Relaxed structures: In0.5Al0.5As/In0.875Ga0.125As0.625P0.375 on InAs0.75P0.25(001)

Each layer is strained to the substrate's lattice, and an alloy is one quasirandom cell.

Bulk In0.5Al0.5As, strained in its (001) plane (In0.5Al0.5As), relaxed in r2SCAN+rVV10:
{"group": "C2", "cell": {"a": 12.072, "b": 12.072, "c": 11.372, "beta": 90.0}, "sites": [["Al", "4c", 0.1212, 0.6249, 0.8702], ["Al", "4c", 0.1214, 0.6251, 0.3798], ["Al", "4c", 0.1249, 0.8712, 0.6212], ["Al", "4c", 0.125, 0.3788, 0.6194], ["As", "2a", 0, 0.2498, 0], ["As", "2a", 0, 0.7367, 0], ["As", "2b", 0, 0.2625, 0.5], ["As", "2b", 0, 0.7499, 0.5], ["As", "4c", 0.0064, 0.9939, 0.7398], ["As", "4c", 0.0065, 0.5067, 0.7396], ["As", "4c", 0.2371, 0.7505, 0.7498], ["As", "4c", 0.2434, 0.4934, 0.4901], ["As", "4c", 0.2437, 0.5061, 0.9898], ["As", "4c", 0.25, 0.2501, 0.7295], ["In", "4c", 0.1249, 0.3793, 0.1296], ["In", "4c", 0.1249, 0.8707, 0.13], ["In", "4c", 0.1293, 0.125, 0.3797], ["In", "4c", 0.1295, 0.125, 0.8703]]}

Bulk In0.875Ga0.125As0.625P0.375, strained in its (001) plane (10 As, 2 Ga, 14 In and 6 P atoms), relaxed in r2SCAN+rVV10:
32
Lattice="8.5362 0 0 0 8.5362 0 0 0 11.7375" pbc="T T T"
In 8.497 8.535 0.721
In 4.306 4.314 0.834
In 8.503 4.272 0.788
In 4.312 8.488 0.767
P 2.122 4.284 2.175
As 2.122 8.523 2.185
P 6.42 4.283 2.335
As 6.42 8.525 2.348
In 2.135 2.181 3.609
Ga 6.411 2.192 3.617
Ga 6.452 6.348 3.659
In 2.082 6.358 3.651
As 4.37 2.15 5.022
As 8.441 2.148 5.028
As 4.365 6.388 5.017
P 8.43 6.385 5.018
In 8.496 4.317 6.523
In 4.304 8.533 6.545
In 8.493 8.483 6.498
In 4.302 4.272 6.57
As 2.116 4.284 8.036
As 2.116 8.519 8.03
As 6.416 4.283 8.101
As 6.416 8.52 8.097
In 2.082 2.138 9.565
In 6.45 2.138 9.587
In 2.132 6.396 9.614
In 6.403 6.396 9.633
As 4.272 2.149 11.055
P 8.529 2.15 11.06
P 4.275 6.384 11.055
P 8.529 6.387 11.057

A superlattice of the two layers (12 Al, 39 As, 4 Ga, 32 In and 9 P atoms), relaxed in r2SCAN:
96
Lattice="8.5362 0 0 0 8.5362 0 0 0 34.6794" pbc="T T T"
Al 4.322 4.29 0.618
Al 8.473 4.326 0.596
Al 4.328 8.513 0.608
In 8.471 8.482 0.605
As 2.127 4.28 1.826
As 2.242 8.534 1.933
As 6.4 4.37 1.999
As 6.284 8.441 2.108
In 2.168 2.173 3.435
In 2.174 6.371 3.444
In 6.372 2.171 3.487
Al 6.367 6.371 3.469
As 8.434 6.403 4.822
As 0.015 2.131 4.944
As 4.376 6.289 4.942
As 4.256 2.24 5.053
Al 4.296 4.299 6.419
In 8.502 4.305 6.42
In 4.299 8.5 6.426
In 8.502 8.497 6.425
As 2.242 4.383 7.798
As 6.287 4.269 7.907
As 2.133 8.43 7.916
As 6.4 0.002 8.024
In 2.173 2.173 9.276
Al 6.369 2.168 9.285
Al 2.17 6.37 9.263
Al 6.369 6.371 9.273
As 0.003 6.285 10.525
As 8.431 2.246 10.642
As 4.268 6.402 10.648
As 4.382 2.134 10.766
Al 4.296 4.303 12.024
Al 8.507 4.303 12.009
Al 4.298 8.501 12.038
In 8.504 8.499 12.001
As 2.133 4.271 13.279
As 2.229 0.002 13.383
As 6.403 4.389 13.374
As 6.306 8.424 13.481
In 6.38 2.17 14.844
In 2.162 2.17 14.883
In 2.151 6.371 14.882
Al 6.39 6.372 14.87
As 4.388 6.36 16.316
As 8.422 6.377 16.279
As 4.293 2.168 16.426
As 8.517 2.158 16.359
In 8.47 8.516 17.821
In 8.478 4.288 17.905
In 4.339 8.498 17.852
In 4.33 4.301 17.965
P 2.119 4.296 19.273
As 2.125 8.509 19.257
P 6.423 4.281 19.488
As 6.417 8.526 19.48
In 2.133 2.174 20.699
Ga 6.416 2.189 20.76
In 2.088 6.363 20.766
Ga 6.45 6.351 20.799
As 4.358 2.147 22.144
P 8.439 6.387 22.146
As 8.455 2.144 22.155
As 4.36 6.389 22.153
In 8.499 8.483 23.634
In 4.298 4.268 23.704
In 8.502 4.317 23.656
In 4.301 8.535 23.682
As 2.116 4.284 25.182
As 6.417 4.282 25.237
As 2.116 8.519 25.173
As 6.418 8.521 25.233
In 2.081 2.135 26.712
In 6.453 2.136 26.73
In 2.13 6.4 26.762
In 6.406 6.398 26.779
As 4.273 2.139 28.201
P 8.529 2.146 28.214
P 4.275 6.393 28.205
P 8.53 6.389 28.217
In 8.5 0.001 29.63
In 4.301 4.312 29.705
In 8.505 4.267 29.685
In 4.309 8.488 29.676
P 2.134 4.273 31.068
As 2.12 8.53 31.114
P 6.402 4.278 31.211
As 6.422 8.525 31.261
In 2.154 2.195 32.547
Ga 6.389 2.208 32.523
In 2.092 6.339 32.556
Ga 6.441 6.327 32.554
As 8.422 2.245 33.934
P 8.426 6.287 33.91
As 4.389 2.149 34.002
As 4.368 6.387 33.957
